Relaxed structures from a DFT study of these cases:
- the etch step (*Ge)SiCl3 + Cl2(g) → *GeCl + SiCl4(g) (Cl2 breaking the last Si-Ge back bond; once the site has reacted with 2 Cl2; Ge in place of three of the site's Si neighbours) on Si(100)-(2×1), with one Cl on each dimer atom
- the etch step Cl2(g) → Cl (near the surface, with no covalent bond to it) + Cl (on a further Si), with none of the surface's bonds parted (the first reaction of Cl2 near the Si-Ge back bond of (*Ge)SiCl3; once the site has reacted with 2 Cl2; Ge in place of three of the site's Si neighbours) on Si(100)-(2×1), with one Cl on each dimer atom

They can include metastable forms and reference structures, such as a clean host or a free molecule. Learned potentials proposed many of the starting structures, and made any amorphous part.

A slab (Cl10Ge3H16Si52), relaxed in r2SCAN+rVV10 with the first 32 atoms held:
81
Lattice="10.8715 0 0 0 10.8715 0 0 0 25" pbc="T T F"
H 0.805 0.805 6.004
H 6.24 0.804 6
H 1.913 1.913 6.004
H 7.35 1.914 6
H 3.523 3.523 6.004
H 8.958 3.522 6
H 4.63 4.63 6.004
H 10.068 4.632 6
H 0.804 6.24 6
H 6.241 6.241 6.004
H 7.348 7.348 6.004
H 1.914 7.35 6
H 3.522 8.958 6
H 8.959 8.959 6.004
H 4.632 10.068 6
H 10.066 10.066 6.004
Si 0 0 6.927
Si 5.436 0 6.927
Si 2.718 2.718 6.927
Si 8.154 2.718 6.927
Si 0 5.436 6.927
Si 5.436 5.436 6.927
Si 2.718 8.154 6.927
Si 8.154 8.154 6.927
Si 4.077 1.359 8.286
Si 9.513 1.359 8.286
Si 1.359 4.077 8.286
Si 6.795 4.077 8.286
Si 4.077 6.795 8.286
Si 9.513 6.795 8.286
Si 1.359 9.513 8.286
Si 6.795 9.513 8.286
Si 10.856 2.731 9.63
Si 2.711 5.45 9.639
Si 0.027 8.135 9.638
Si 5.427 8.164 9.649
Si 2.746 10.851 9.61
Si 8.131 0.022 9.652
Si 5.461 2.702 9.654
Si 8.131 5.431 9.67
Si 1.339 1.305 10.891
Si 4.074 4.075 10.948
Si 9.506 9.497 10.925
Si 9.508 4.069 11.038
Si 6.714 6.769 11.025
Si 4.135 9.58 11.028
Si 6.796 1.368 11.096
Si 1.408 6.82 11.052
Si 2.735 2.634 12.174
Si 8.143 8.151 12.258
Si 10.864 10.85 12.261
Si 5.315 5.401 12.418
Si 10.861 5.469 12.377
Si 2.758 8.271 12.375
Si 5.463 0.016 12.534
Si 8.175 2.717 12.474
Ge 1.228 3.813 13.549
Si 9.535 1.231 13.742
Si 6.798 4.166 13.744
Si 9.483 6.839 13.667
Si 1.336 9.567 13.711
Si 3.951 1.412 13.754
Si 6.978 9.508 13.785
Ge 4.23 7.108 13.862
Si 10.471 8.55 14.893
Si 2.183 0.476 14.983
Si 0.416 2.102 14.958
Cl 2.688 4.526 15.002
Si 7.77 5.922 14.965
Si 8.826 10.275 15.002
Ge 5.364 2.828 15.11
Si 6.205 7.738 15.053
Cl 2.908 7.435 15.637
Cl 6.497 1.222 16.037
Cl 0.023 2.795 16.843
Cl 10.864 7.924 16.809
Cl 2.712 0.041 16.915
Cl 4.938 3.923 16.934
Cl 8.32 5.342 16.851
Cl 5.874 8.222 17.012
Cl 8.839 10.546 17.05

A slab (Cl10Ge3H16Si52), relaxed in r2SCAN+rVV10 with the first 32 atoms held:
81
Lattice="10.8715 0 0 0 10.8715 0 0 0 25" pbc="T T F"
H 0.805 0.805 6.004
H 6.24 0.804 6
H 1.913 1.913 6.004
H 7.35 1.914 6
H 3.523 3.523 6.004
H 8.958 3.522 6
H 4.63 4.63 6.004
H 10.068 4.632 6
H 0.804 6.24 6
H 6.241 6.241 6.004
H 7.348 7.348 6.004
H 1.914 7.35 6
H 3.522 8.958 6
H 8.959 8.959 6.004
H 4.632 10.068 6
H 10.066 10.066 6.004
Si 0 0 6.927
Si 5.436 0 6.927
Si 2.718 2.718 6.927
Si 8.154 2.718 6.927
Si 0 5.436 6.927
Si 5.436 5.436 6.927
Si 2.718 8.154 6.927
Si 8.154 8.154 6.927
Si 4.077 1.359 8.286
Si 9.513 1.359 8.286
Si 1.359 4.077 8.286
Si 6.795 4.077 8.286
Si 4.077 6.795 8.286
Si 9.513 6.795 8.286
Si 1.359 9.513 8.286
Si 6.795 9.513 8.286
Si 2.713 0.044 9.649
Si 8.144 0.011 9.645
Si 10.859 2.734 9.642
Si 2.714 5.437 9.635
Si 8.129 5.431 9.648
Si 0.034 8.116 9.638
Si 5.426 8.162 9.63
Si 5.463 2.689 9.655
Si 4.077 4.064 10.948
Si 9.53 9.493 10.917
Si 1.365 1.431 11.02
Si 9.471 4.052 11.013
Si 6.748 6.786 10.993
Si 4.1 9.558 10.975
Si 6.812 1.352 11.083
Si 1.379 6.756 11.052
Si 5.383 5.38 12.34
Si 8.181 8.133 12.26
Si 2.749 8.219 12.317
Si 0.008 10.851 12.256
Si 2.766 2.804 12.396
Si 10.808 5.399 12.377
Si 5.468 10.823 12.442
Si 8.189 2.691 12.485
Si 4.015 1.313 13.691
Si 6.805 4.155 13.73
Si 9.492 6.808 13.703
Ge 4.27 7.039 13.717
Si 1.342 9.514 13.658
Si 6.952 9.477 13.734
Si 9.542 1.187 13.76
Ge 1.068 3.88 13.853
Si 2.275 0.352 14.938
Si 10.473 8.564 14.892
Si 0.458 1.899 15.034
Ge 5.323 2.791 15.007
Si 7.738 5.92 14.973
Si 6.158 7.719 14.993
Si 8.757 10.241 14.981
Cl 2.921 6.972 15.427
Cl 0.676 5.078 15.682
Cl 3.907 3.947 16.157
Cl 6.484 1.738 16.47
Cl 0.107 8.144 16.836
Cl 2.897 10.715 16.823
Cl 8.168 5.361 16.897
Cl 5.675 8.173 16.926
Cl 10.868 2.172 17.008
Cl 8.5 10.379 17.016

A slab (Cl14Ge3H16Si53), relaxed in r2SCAN+rVV10 with the first 32 atoms held:
86
Lattice="10.8715 0 0 0 10.8715 0 0 0 30" pbc="T T F"
H 0.805 0.805 6.004
H 6.24 0.804 6
H 1.913 1.913 6.004
H 7.35 1.914 6
H 3.523 3.523 6.004
H 8.958 3.522 6
H 4.63 4.63 6.004
H 10.068 4.632 6
H 0.804 6.24 6
H 6.241 6.241 6.004
H 1.914 7.35 6
H 7.348 7.348 6.004
H 3.522 8.958 6
H 8.959 8.959 6.004
H 4.632 10.068 6
H 10.066 10.066 6.004
Si 0 0 6.927
Si 5.436 0 6.927
Si 2.718 2.718 6.927
Si 8.154 2.718 6.927
Si 0 5.436 6.927
Si 5.436 5.436 6.927
Si 2.718 8.154 6.927
Si 8.154 8.154 6.927
Si 4.077 1.359 8.286
Si 9.513 1.359 8.286
Si 1.359 4.077 8.286
Si 6.795 4.077 8.286
Si 4.077 6.795 8.286
Si 9.513 6.795 8.286
Si 1.359 9.513 8.286
Si 6.795 9.513 8.286
Si 8.145 0.022 9.64
Si 5.459 2.71 9.648
Si 10.86 2.725 9.632
Si 8.105 5.448 9.626
Si 2.711 5.458 9.649
Si 0.054 8.125 9.641
Si 5.407 8.157 9.639
Si 2.742 10.847 9.671
Si 9.562 9.531 10.898
Si 1.393 1.402 10.971
Si 9.424 4.047 10.95
Si 4.13 4.133 10.956
Si 6.745 6.804 10.988
Si 6.78 1.347 11.065
Si 1.405 6.802 11.093
Si 4.052 9.428 11.085
Si 10.739 5.445 12.246
Si 8.171 8.2 12.195
Si 2.811 2.783 12.288
Si 0.057 10.861 12.262
Si 8.15 2.709 12.446
Si 5.396 5.466 12.412
Si 5.444 10.785 12.402
Si 2.768 8.09 12.618
Si 3.996 1.269 13.641
Ge 1.138 3.964 13.577
Si 9.459 6.861 13.602
Si 9.566 1.268 13.678
Si 6.82 4.188 13.745
Si 6.941 9.498 13.698
Si 1.319 9.547 13.782
Ge 4.209 6.75 14.138
Si 0.434 2.148 14.933
Ge 5.327 2.734 14.933
Si 10.355 8.607 14.884
Si 8.743 10.368 14.931
Si 2.188 0.513 14.963
Si 7.798 5.95 14.96
Si 6.213 7.761 15.037
Cl 1.233 5.671 15.066
Cl 3.485 3.562 15.869
Si 3.472 6.14 16.49
Cl 6.283 1.877 16.643
Cl 3.084 8.166 16.732
Cl 0.047 2.767 16.838
Cl 8.549 5.319 16.761
Cl 10.645 8.091 16.848
Cl 2.703 0.354 16.943
Cl 6.288 8.685 16.879
Cl 8.769 10.865 16.928
Cl 5.319 5.692 17.344
Cl 2.252 5.44 18.023
Cl 5.225 10.8 19.456
Cl 4.703 9.011 20.159

A slab (Cl14Ge3H16Si53), relaxed in r2SCAN+rVV10 with the first 32 atoms held:
86
Lattice="10.8715 0 0 0 10.8715 0 0 0 30" pbc="T T F"
H 0.805 0.805 6.004
H 6.24 0.804 6
H 1.913 1.913 6.004
H 7.35 1.914 6
H 3.523 3.523 6.004
H 8.958 3.522 6
H 4.63 4.63 6.004
H 10.068 4.632 6
H 0.804 6.24 6
H 6.241 6.241 6.004
H 1.914 7.35 6
H 7.348 7.348 6.004
H 3.522 8.958 6
H 8.959 8.959 6.004
H 4.632 10.068 6
H 10.066 10.066 6.004
Si 0 0 6.927
Si 5.436 0 6.927
Si 2.718 2.718 6.927
Si 8.154 2.718 6.927
Si 0 5.436 6.927
Si 5.436 5.436 6.927
Si 2.718 8.154 6.927
Si 8.154 8.154 6.927
Si 4.077 1.359 8.286
Si 9.513 1.359 8.286
Si 1.359 4.077 8.286
Si 6.795 4.077 8.286
Si 4.077 6.795 8.286
Si 9.513 6.795 8.286
Si 1.359 9.513 8.286
Si 6.795 9.513 8.286
Si 8.145 0.022 9.641
Si 5.459 2.709 9.649
Si 10.861 2.723 9.631
Si 8.107 5.447 9.626
Si 2.711 5.458 9.65
Si 0.053 8.126 9.641
Si 5.407 8.156 9.638
Si 2.744 10.847 9.669
Si 9.563 9.531 10.9
Si 1.394 1.401 10.97
Si 9.427 4.046 10.952
Si 4.13 4.132 10.955
Si 6.746 6.804 10.986
Si 6.78 1.348 11.065
Si 1.404 6.802 11.093
Si 4.051 9.428 11.083
Si 10.74 5.445 12.249
Si 8.171 8.199 12.195
Si 2.812 2.779 12.287
Si 0.06 10.86 12.264
Si 8.152 2.71 12.447
Si 5.398 5.465 12.408
Si 5.443 10.785 12.401
Si 2.769 8.09 12.615
Si 3.996 1.267 13.642
Ge 1.138 3.956 13.575
Si 9.455 6.86 13.605
Si 9.569 1.27 13.678
Si 6.82 4.191 13.745
Si 6.939 9.497 13.694
Si 1.323 9.546 13.787
Ge 4.209 6.747 14.129
Si 0.437 2.143 14.939
Ge 5.332 2.731 14.93
Si 10.356 8.604 14.884
Si 8.745 10.366 14.924
Si 2.194 0.511 14.971
Si 7.792 5.955 14.966
Si 6.204 7.767 15.039
Cl 1.236 5.668 15.067
Cl 3.487 3.559 15.866
Si 3.442 6.132 16.469
Cl 6.285 1.875 16.636
Cl 3.047 8.159 16.695
Cl 0.047 2.768 16.839
Cl 8.535 5.316 16.767
Cl 10.624 8.082 16.849
Cl 6.252 8.706 16.875
Cl 8.768 10.862 16.921
Cl 2.71 0.353 16.951
Cl 5.3 5.701 17.339
Cl 2.238 5.431 18.013
Cl 4.703 7.619 19.952
Cl 4.128 9.161 21.081

A slab (Cl14Ge3H16Si53), relaxed in r2SCAN+rVV10 with the first 32 atoms held:
86
Lattice="10.8715 0 0 0 10.8715 0 0 0 30" pbc="T T F"
H 0.805 0.805 6.004
H 6.24 0.804 6
H 1.913 1.913 6.004
H 7.35 1.914 6
H 3.523 3.523 6.004
H 8.958 3.522 6
H 4.63 4.63 6.004
H 10.068 4.632 6
H 0.804 6.24 6
H 6.241 6.241 6.004
H 1.914 7.35 6
H 7.348 7.348 6.004
H 3.522 8.958 6
H 8.959 8.959 6.004
H 4.632 10.068 6
H 10.066 10.066 6.004
Si 0 0 6.927
Si 5.436 0 6.927
Si 2.718 2.718 6.927
Si 8.154 2.718 6.927
Si 0 5.436 6.927
Si 5.436 5.436 6.927
Si 2.718 8.154 6.927
Si 8.154 8.154 6.927
Si 4.077 1.359 8.286
Si 9.513 1.359 8.286
Si 1.359 4.077 8.286
Si 6.795 4.077 8.286
Si 4.077 6.795 8.286
Si 9.513 6.795 8.286
Si 1.359 9.513 8.286
Si 6.795 9.513 8.286
Si 8.144 0.022 9.639
Si 5.458 2.71 9.649
Si 10.861 2.724 9.631
Si 8.105 5.447 9.627
Si 2.711 5.458 9.649
Si 0.053 8.126 9.641
Si 5.408 8.155 9.639
Si 2.744 10.847 9.67
Si 9.561 9.53 10.898
Si 1.395 1.403 10.969
Si 9.426 4.047 10.951
Si 4.13 4.134 10.956
Si 6.745 6.804 10.991
Si 6.779 1.346 11.063
Si 1.406 6.802 11.092
Si 4.051 9.426 11.084
Si 10.741 5.447 12.245
Si 8.171 8.2 12.197
Si 2.812 2.783 12.289
Si 0.056 10.862 12.258
Si 8.15 2.708 12.443
Si 5.393 5.466 12.417
Si 5.444 10.783 12.401
Si 2.769 8.09 12.617
Si 3.997 1.266 13.639
Ge 1.138 3.963 13.576
Si 9.46 6.861 13.602
Si 9.565 1.269 13.674
Si 6.821 4.185 13.744
Si 6.938 9.495 13.699
Si 1.318 9.548 13.777
Ge 4.207 6.751 14.145
Si 0.433 2.147 14.931
Ge 5.327 2.732 14.933
Si 10.358 8.607 14.882
Si 8.745 10.367 14.926
Si 2.185 0.513 14.959
Si 7.801 5.946 14.959
Si 6.218 7.754 15.041
Cl 1.234 5.668 15.067
Cl 3.483 3.555 15.859
Si 3.478 6.146 16.502
Cl 6.294 1.904 16.653
Cl 0.046 2.767 16.835
Cl 8.556 5.321 16.759
Cl 10.653 8.095 16.845
Cl 3.103 8.167 16.771
Cl 2.69 0.355 16.939
Cl 6.307 8.666 16.888
Cl 8.766 10.868 16.922
Cl 5.327 5.67 17.336
Cl 2.254 5.423 18.019
Cl 5.311 0.086 19.294
Cl 4.82 9.352 20.369
